Relaxed structures from a DFT study of an O vacancy holding one H in amorphous Ga-Zn oxide (Ga:Zn = 2:1)

They can include metastable forms and reference structures, such as a clean host or a free molecule. Learned potentials proposed many of the starting structures, and made any amorphous part.

A periodic cell (Ga48HO95Zn24, charge +1), relaxed in HSE06:
168
Lattice="12.9038 0 0 0 12.9038 0 0 0 12.9038" pbc="T T T"
Zn 2.305 4.826 0.084
O 10.806 2.659 0.174
O 9.309 5.116 0.214
Ga 12.371 10.853 0.202
O 8.981 0.188 0.259
Ga 5.464 2.782 0.277
Ga 9.049 3.299 0.272
O 1.401 6.714 0.433
O 4.536 11.151 0.406
O 5.808 0.844 0.61
O 0.708 3.549 0.567
O 3.644 3.124 0.721
O 1.829 0.6 0.981
O 11.599 12.471 1.03
O 6.592 9.08 1.072
O 9.257 10.35 1.202
O 11.854 9.46 1.303
O 11.825 5.882 1.399
Ga 6.949 7.223 1.49
Ga 9.832 12.026 1.534
O 8.785 7.289 1.643
Ga 5.256 12.282 1.644
Ga 10.037 5.977 1.838
Zn 12.875 0.716 1.991
O 8.77 2.681 2.012
O 5.765 3.534 1.97
Ga 7.768 10.021 2.113
Zn 0.328 4.525 2.151
O 2.399 5.178 2.239
Ga 1.932 7.018 2.173
O 6.859 11.676 2.385
Ga 3.77 3.741 2.473
Ga 2.546 0.56 2.695
Zn 10.504 2.951 2.693
O 5.858 6.751 2.796
Ga 7.261 3.116 2.936
O 12.168 2.244 3.047
Ga 12.086 9.073 3.024
O 4.025 12.398 2.992
O 10.057 4.785 3.235
O 0.755 8.122 3.152
O 2.96 2.223 3.327
O 9.443 12.37 3.305
O 1.001 12.775 3.413
O 3.118 7.685 3.502
Ga 7.689 12.719 3.728
O 6.961 1.473 3.821
O 10.999 7.754 3.764
O 8.157 9.42 3.819
Ga 4.895 7.767 3.903
O 0.386 4.644 4.077
O 5.209 9.595 4.053
O 11.906 10.611 4.095
O 3.961 4.301 4.237
O 7.417 4.354 4.264
Zn 3.766 10.97 4.333
Ga 0 2.909 4.609
Ga 9.471 8.259 4.636
Zn 12.234 6.359 4.729
Ga 1.858 8.524 4.739
O 1.88 10.426 4.664
Ga 0.449 11.621 4.701
Zn 2.17 5.338 4.812
Zn 10.158 11.178 4.786
Zn 5.651 4.917 4.866
Ga 9.176 5.075 4.856
Ga 6.75 10.02 4.946
O 8.488 6.79 4.966
Ga 3.016 2.679 5.182
O 7.273 11.732 5.245
O 1.321 1.911 5.433
Zn 6.188 2.007 5.454
O 5.184 6.761 5.522
O 1.109 6.921 5.5
O 10.874 5.551 5.797
O 4.253 1.599 6.039
O 9.898 9.456 5.989
O 11.998 2.833 6.2
Zn 7.06 7.034 6.18
O 3.069 8.768 6.233
O 4.433 11.43 6.229
O 9.627 12.384 6.236
O 12.681 12.585 6.19
O 9.093 3.773 6.313
O 2.615 4.154 6.325
O 6.831 8.932 6.394
O 5.924 3.623 6.513
O 6.637 0.798 6.908
Ga 10.874 4.097 6.909
Zn 3.895 7.154 6.887
Ga 4.921 0.086 7.018
Ga 0.318 1.434 6.988
Ga 7.944 12.414 7.036
O 12.746 9.001 7.102
Ga 3.411 10.247 7.226
Ga 7.536 3.993 7.27
Ga 11.107 12.543 7.257
Zn 0.838 7.369 7.502
Ga 10.981 9.33 7.459
O 7.425 5.81 7.6
Zn 4.6 2.7 7.758
Ga 2.406 4.782 8.024
O 2.571 6.586 8.043
O 11.541 1.19 8.085
Ga 6.493 9.457 8.071
O 2.193 11.273 8.065
O 6.879 11.224 8.167
Zn 0.494 10.47 8.258
O 11.34 11.038 8.279
O 1.455 1.287 8.414
O 4.666 9.382 8.467
O 4.443 0.745 8.672
O 0.82 4.219 8.689
O 10.882 4.369 8.729
O 8.611 0.069 8.759
O 7.623 3.205 8.906
O 3.779 3.923 8.933
O 12.666 6.823 9.083
O 7.442 8.297 9.145
O 10.44 8.561 9.103
Zn 2.588 12.822 9.245
Ga 7.127 6.417 9.278
Ga 8.099 1.593 9.58
Ga 12.397 5.091 9.574
Ga 11.223 1.606 9.818
Zn 1.323 2.616 9.761
Zn 9.254 4.141 9.767
O 5.481 6.251 9.895
Ga 7.432 11.702 9.913
O 0.275 9.605 9.98
Ga 12.016 8.193 10.109
Ga 8.912 8.876 10.131
Zn 10.752 11.303 10.217
Ga 4.503 9.746 10.263
O 8.865 10.676 10.275
O 9.586 2.308 10.436
O 8.449 5.749 10.375
Zn 4.851 1.02 10.597
O 12.471 2.625 10.656
O 3.013 10.623 10.687
O 11.333 0.107 10.804
O 6.973 0.484 10.765
Ga 3.925 4.036 10.76
O 6.069 10.641 10.895
O 3.061 0.492 11.169
O 5.155 2.791 11.331
O 2.262 3.371 11.253
Ga 1.599 9.543 11.271
O 12.281 5.166 11.454
Ga 5.14 6.698 11.603
H 1.981 8.083 11.556
O 4.766 8.52 11.687
O 11.667 7.805 11.848
O 8.892 8.134 11.79
O 3.863 5.463 11.935
O 11.122 10.479 11.873
Ga 8.435 6.391 12.097
Ga 12.28 3.49 12.248
Zn 10.738 0.767 12.436
Zn 2.795 11.905 12.396
O 7.472 2.699 12.518
Ga 7.418 0.856 12.586
Zn 2.364 1.949 12.598
Ga 5.646 9.873 12.616
O 1.205 10.778 12.633
O 6.655 6.457 12.719
Ga 12.568 6.551 12.742
Zn 10.277 9.049 12.9

A periodic cell (Ga48HO95Zn24, charge +1), relaxed in r2SCAN:
168
Lattice="12.9038 0 0 0 12.9038 0 0 0 12.9038" pbc="T T T"
O 6.541 6.249 0.051
O 9.058 0.178 0.245
Ga 5.64 2.631 0.151
O 10.967 2.686 0.198
Ga 9.157 3.23 0.209
Zn 2.476 4.649 0.222
O 9.372 5.062 0.194
Ga 12.176 10.812 0.276
O 5.811 0.643 0.385
O 4.237 10.973 0.577
O 3.813 3.173 0.709
O 0.805 3.744 0.667
Ga 4.368 9.127 0.789
O 1.869 0.67 1.023
O 8.966 10.292 1.08
O 11.548 12.435 1.115
O 11.906 6.166 1.221
O 6.205 8.848 1.441
O 11.585 9.431 1.357
Ga 9.736 11.888 1.49
O 8.744 7.213 1.584
Ga 5.214 12.154 1.562
Ga 10.131 6.017 1.741
Ga 6.9 7.108 1.696
O 5.995 3.157 1.943
O 2.125 5.964 1.916
O 8.993 2.591 1.956
Ga 2.447 7.812 1.982
Zn 12.883 0.652 2.061
Zn 0.361 5.039 2.088
Ga 7.545 9.915 2.092
O 6.793 11.627 2.383
Zn 10.732 3.021 2.543
Ga 4.21 3.357 2.501
Ga 2.587 0.473 2.724
Ga 7.534 2.96 2.944
O 1.052 8.613 3.028
Ga 12.189 9.129 3.023
O 4.107 12.389 3.042
O 12.275 2.205 3.083
O 5.951 6.654 3.141
O 10.324 4.861 3.15
O 9.432 12.214 3.269
O 3.163 2.119 3.408
O 1.046 12.744 3.459
Ga 7.706 12.587 3.73
O 4.114 4.536 3.847
O 11.089 7.791 3.771
O 8.102 9.326 3.799
O 7.156 1.404 3.894
O 3.161 7.553 3.873
O 7.671 4.431 3.981
O 0.599 4.726 4.006
Zn 2.453 5.598 4.006
O 12.005 10.639 4.136
Ga 4.947 7.793 4.159
O 5.209 9.615 4.215
Zn 5.882 5.089 4.488
Zn 3.851 11.088 4.541
Ga 0.087 3.017 4.568
Ga 9.514 8.276 4.612
Ga 9.323 5.099 4.76
Zn 12.301 6.404 4.76
Zn 10.293 11.223 4.784
Ga 1.868 8.682 4.86
O 1.961 10.577 4.921
Ga 0.472 11.693 4.853
Ga 6.825 9.951 5.041
O 8.576 6.786 5.078
Ga 2.977 2.542 5.229
O 7.219 11.705 5.284
O 1.308 1.882 5.424
Zn 6.297 1.86 5.494
O 0.965 7.183 5.504
O 5.25 6.714 5.696
O 10.964 5.535 5.761
O 9.838 9.529 5.948
O 4.352 1.647 6.101
O 6.178 3.705 6.145
O 9.641 12.427 6.125
O 12.073 2.897 6.167
O 9.163 3.815 6.249
O 2.936 4.145 6.2
Zn 7.137 6.984 6.317
O 12.592 12.626 6.298
O 3.062 8.822 6.421
O 4.388 11.492 6.424
O 6.855 8.884 6.518
Zn 3.792 7.102 6.84
Ga 10.92 4.102 6.908
Ga 0.265 1.437 7.009
Ga 7.983 12.37 7.01
O 6.681 0.787 7.058
Ga 4.916 0.166 7.212
Zn 4.635 3.393 7.191
Ga 7.636 3.98 7.226
O 12.604 9.098 7.271
Ga 3.352 10.306 7.445
Ga 10.874 12.681 7.447
Zn 0.739 7.455 7.464
Ga 10.83 9.453 7.48
Ga 2.312 4.749 7.845
O 7.24 5.723 7.76
O 2.451 6.54 7.984
O 11.566 1.323 8.151
Ga 6.338 9.434 8.151
O 7.022 11.151 8.176
O 2.062 11.233 8.309
O 1.485 1.385 8.394
O 11.197 11.107 8.399
O 9.018 0.12 8.528
Zn 0.353 10.488 8.484
O 0.785 4.172 8.615
O 3.768 3.909 8.744
O 10.873 4.378 8.736
O 4.595 9.507 8.741
O 7.758 3.155 8.837
O 4.365 0.412 8.882
O 12.536 6.843 9.001
O 10.164 8.572 9.048
O 7.088 8.14 9.328
Zn 2.493 12.875 9.262
Ga 8.361 1.539 9.453
Ga 12.407 5.117 9.515
Ga 6.896 6.218 9.459
Zn 1.499 2.698 9.777
Zn 9.262 4.173 9.809
Ga 11.381 1.645 9.929
Ga 11.741 8.159 10.009
Ga 7.211 11.632 9.977
O 0.142 9.442 10.146
Ga 8.664 8.792 10.17
Zn 10.497 11.352 10.297
O 5.357 5.644 10.373
O 8.635 10.606 10.385
O 9.712 2.365 10.484
Ga 4.24 3.924 10.495
O 8.296 5.662 10.506
O 7.274 0.498 10.619
Ga 4.503 9.916 10.612
Zn 4.876 0.523 10.733
O 11.332 0.087 10.846
O 12.723 2.531 10.802
O 5.604 11.363 10.813
O 2.805 10.235 11.061
O 5.203 2.559 11.248
O 2.562 3.49 11.232
O 2.945 0.375 11.275
O 12.402 5.179 11.392
Ga 1.301 9.334 11.566
O 11.186 7.664 11.679
Ga 5.093 6.727 11.862
O 8.561 8.116 11.851
O 4.878 8.547 11.873
O 10.934 10.476 11.922
Ga 8.338 6.347 12.235
H 2.676 6.795 12.192
Ga 12.441 3.55 12.293
O 3.404 6.11 12.251
O 1.234 7.663 12.39
Ga 7.512 0.739 12.462
Zn 10.857 0.762 12.523
Zn 2.542 1.883 12.513
O 7.55 2.611 12.503
Ga 12.525 6.755 12.48
Zn 2.592 11.793 12.489
Zn 10.042 9.007 12.877
O 1.024 10.679 12.855

A periodic cell (Ga48HO95Zn24, charge +1), relaxed in HSE06:
168
Lattice="12.9038 0 0 0 12.9038 0 0 0 12.9038" pbc="T T T"
O 6.533 6.261 0.047
Ga 5.639 2.613 0.162
O 10.952 2.69 0.184
Ga 9.149 3.228 0.224
Zn 2.479 4.633 0.209
O 9.352 5.057 0.191
O 9.053 0.178 0.257
Ga 12.182 10.821 0.28
O 5.821 0.633 0.391
O 0.786 3.768 0.649
O 4.248 10.971 0.577
O 3.817 3.164 0.721
Ga 4.383 9.13 0.781
O 1.853 0.699 1.049
O 8.965 10.299 1.088
O 11.55 12.441 1.117
O 11.886 6.168 1.204
O 6.212 8.857 1.443
O 11.589 9.459 1.371
Ga 9.744 11.888 1.492
O 8.736 7.202 1.576
Ga 5.218 12.15 1.567
Ga 10.116 6.007 1.723
Ga 6.897 7.116 1.687
O 2.116 5.983 1.908
O 8.985 2.597 1.967
O 5.992 3.132 1.954
Ga 2.45 7.824 1.987
Zn 12.885 0.667 2.076
Zn 0.356 5.055 2.074
Ga 7.55 9.921 2.099
O 6.791 11.626 2.393
Ga 4.213 3.337 2.51
Zn 10.713 3.023 2.574
Ga 2.586 0.474 2.729
Ga 7.528 2.954 2.956
O 1.058 8.63 3.025
Ga 12.195 9.145 3.029
O 4.099 12.381 3.031
O 12.263 2.218 3.101
O 10.302 4.869 3.143
O 5.95 6.666 3.129
O 9.428 12.21 3.266
O 3.183 2.105 3.431
O 1.049 12.755 3.473
Ga 7.71 12.584 3.734
O 4.111 4.544 3.824
O 11.096 7.816 3.78
O 8.106 9.327 3.8
O 7.167 1.4 3.907
O 3.162 7.564 3.87
O 7.661 4.425 3.989
O 0.598 4.733 3.995
Zn 2.456 5.599 3.953
O 12.012 10.649 4.144
Ga 4.949 7.794 4.152
O 5.218 9.611 4.223
Zn 5.871 5.096 4.479
Zn 3.854 11.084 4.544
Ga 0.084 3.033 4.574
Ga 9.52 8.281 4.615
Ga 9.314 5.109 4.756
Zn 12.298 6.42 4.761
Zn 10.295 11.231 4.785
Ga 1.867 8.69 4.857
O 1.961 10.58 4.921
Ga 0.477 11.699 4.857
Ga 6.832 9.947 5.042
O 8.58 6.794 5.081
Ga 2.973 2.515 5.247
O 7.234 11.696 5.285
O 1.296 1.894 5.429
Zn 6.303 1.853 5.507
O 0.951 7.212 5.504
O 10.961 5.531 5.743
O 5.259 6.721 5.685
O 9.848 9.528 5.949
O 4.354 1.624 6.106
O 9.645 12.429 6.133
O 12.075 2.911 6.174
O 6.177 3.692 6.156
O 9.157 3.834 6.247
O 2.95 4.109 6.218
Zn 7.143 6.991 6.326
O 12.597 12.63 6.302
O 3.061 8.832 6.42
O 4.388 11.487 6.432
O 6.857 8.889 6.521
Zn 3.794 7.117 6.825
Ga 10.913 4.112 6.899
Ga 0.257 1.441 7.008
Ga 7.991 12.364 7.015
O 6.681 0.767 7.058
Ga 4.922 0.154 7.215
Zn 4.632 3.363 7.198
Ga 7.632 3.986 7.224
O 12.6 9.101 7.287
Ga 10.878 12.682 7.448
Zn 0.746 7.458 7.464
Ga 10.832 9.46 7.482
Ga 3.359 10.303 7.45
O 7.228 5.722 7.765
Ga 2.331 4.743 7.85
O 2.461 6.53 7.964
O 11.562 1.322 8.15
Ga 6.35 9.435 8.154
O 7.037 11.144 8.184
O 2.074 11.222 8.321
O 1.469 1.392 8.398
O 11.195 11.112 8.396
O 9.015 0.121 8.527
Zn 0.356 10.488 8.489
O 0.803 4.192 8.63
O 10.874 4.398 8.72
O 4.608 9.502 8.738
O 7.765 3.146 8.822
O 3.783 3.913 8.755
O 4.363 0.421 8.875
O 12.536 6.846 8.997
O 10.165 8.578 9.045
Zn 2.491 12.885 9.242
O 7.095 8.136 9.325
Ga 8.363 1.537 9.451
Ga 12.405 5.124 9.505
Ga 6.891 6.215 9.463
Zn 1.482 2.711 9.783
Zn 9.262 4.173 9.792
Ga 11.377 1.643 9.926
Ga 11.744 8.161 9.996
Ga 7.221 11.627 9.981
O 0.14 9.442 10.146
Ga 8.668 8.785 10.168
Zn 10.499 11.351 10.3
O 5.356 5.641 10.382
O 8.634 10.595 10.387
O 9.712 2.367 10.464
Ga 4.246 3.91 10.5
O 8.284 5.654 10.506
O 7.289 0.488 10.624
Ga 4.513 9.902 10.607
Zn 4.871 0.514 10.726
O 11.32 0.094 10.844
O 12.711 2.53 10.805
O 5.608 11.352 10.796
O 2.817 10.195 11.065
O 2.576 3.473 11.238
O 2.948 0.359 11.281
O 5.207 2.554 11.262
O 12.378 5.178 11.378
Ga 1.296 9.318 11.559
O 11.195 7.678 11.666
O 8.575 8.103 11.842
Ga 5.08 6.723 11.863
O 4.894 8.542 11.872
O 10.94 10.49 11.931
Ga 8.326 6.343 12.231
H 2.661 6.788 12.193
Ga 12.421 3.556 12.285
O 3.394 6.114 12.251
O 1.223 7.646 12.364
Ga 7.515 0.737 12.464
Zn 10.847 0.759 12.525
Zn 2.546 1.863 12.519
O 7.548 2.602 12.518
Ga 12.513 6.75 12.465
Zn 2.608 11.754 12.46
O 1.021 10.671 12.835
Zn 10.044 9.022 12.87
